Relaxed structures: CdSe/MgS0.3125Te0.6875 on ZnTe(001)

Each layer is strained to the substrate's lattice, and an alloy is one quasirandom cell.

A superlattice of the two layers (Cd24Mg24S9Se24Te15), relaxed in r2SCAN:
96
Lattice="8.6083 0 0 0 8.6083 0 0 0 37.3662" pbc="T T T"
Cd 0.042 4.33 0.544
Cd 0.009 8.597 0.645
Cd 4.261 4.457 0.684
Cd 4.298 8.476 0.793
Se 6.495 4.343 2.148
Se 2.107 4.341 2.225
Se 2.108 8.579 2.274
Se 6.501 8.581 2.252
Cd 6.461 2.191 3.725
Cd 2.149 2.169 3.765
Cd 2.109 6.445 3.842
Cd 6.495 6.426 3.801
Se 4.315 2.161 5.305
Se 8.598 2.161 5.322
Se 4.312 6.451 5.328
Se 8.594 6.45 5.41
Cd 4.307 0.007 6.876
Cd 8.606 0.03 6.913
Cd 4.305 4.299 6.887
Cd 8.606 4.275 6.925
Se 2.162 0.004 8.459
Se 6.446 0.004 8.46
Se 2.162 4.297 8.459
Se 6.445 4.297 8.461
Cd 2.154 2.154 10.026
Cd 6.454 2.152 10.021
Cd 2.152 6.451 10.017
Cd 6.456 6.453 10.012
Se 4.308 2.164 11.579
Se 8.605 2.163 11.581
Se 4.308 6.438 11.577
Se 8.604 6.438 11.578
Cd 4.306 8.607 13.104
Cd 8.607 8.604 13.114
Cd 4.33 4.299 13.161
Cd 8.582 4.301 13.169
Se 2.157 0.004 14.655
Se 6.451 0.004 14.668
Se 2.156 4.29 14.694
Se 6.451 4.291 14.77
Cd 2.155 2.132 16.24
Cd 2.18 6.465 16.208
Cd 6.452 2.093 16.302
Cd 6.431 6.504 16.269
Se 0.026 2.082 17.839
Se 0.026 6.508 17.763
Se 4.278 6.512 17.843
Se 4.276 2.085 17.854
Mg 0.002 4.327 19.1
Mg 4.299 4.299 19.166
Mg 0.157 8.555 19.331
Mg 4.142 8.601 19.399
Te 2.12 4.34 20.827
Te 6.485 4.348 20.837
S 2.116 8.559 20.863
Te 6.488 8.56 20.917
Mg 1.97 1.988 22.263
Mg 2.142 6.601 22.427
Mg 6.649 2.186 22.505
Mg 6.467 6.414 22.665
Te 4.231 2.182 23.842
S 4.231 6.433 23.84
S 0.087 2.162 23.868
S 0.078 6.441 23.859
Mg 0.034 8.601 25.109
Mg 0.197 4.313 25.229
Mg 4.28 8.434 25.25
Mg 4.114 4.486 25.381
S 2.116 4.336 26.838
Te 6.494 4.327 26.835
Te 6.497 8.591 26.839
Te 2.114 8.589 26.901
Mg 2.152 2.354 28.349
Mg 2.122 6.263 28.389
Mg 6.456 2.142 28.551
Mg 6.458 6.472 28.581
Te 0.069 2.13 30.187
Te 4.234 2.133 30.187
Te 0.056 6.473 30.192
Te 4.226 6.48 30.197
Mg 4.301 4.301 31.874
Mg 8.601 4.314 31.851
Mg 4.079 0.006 32
Mg 0.209 8.584 31.964
S 2.12 8.574 33.543
Te 6.471 8.576 33.455
Te 2.13 4.341 33.569
Te 6.468 4.353 33.57
Mg 1.967 1.975 34.987
Mg 6.651 2.122 35.144
Mg 2.148 6.632 35.145
Mg 6.449 6.51 35.3
S 0.051 2.115 36.533
Te 4.266 2.118 36.524
S 0.033 6.508 36.495
S 4.263 6.511 36.503
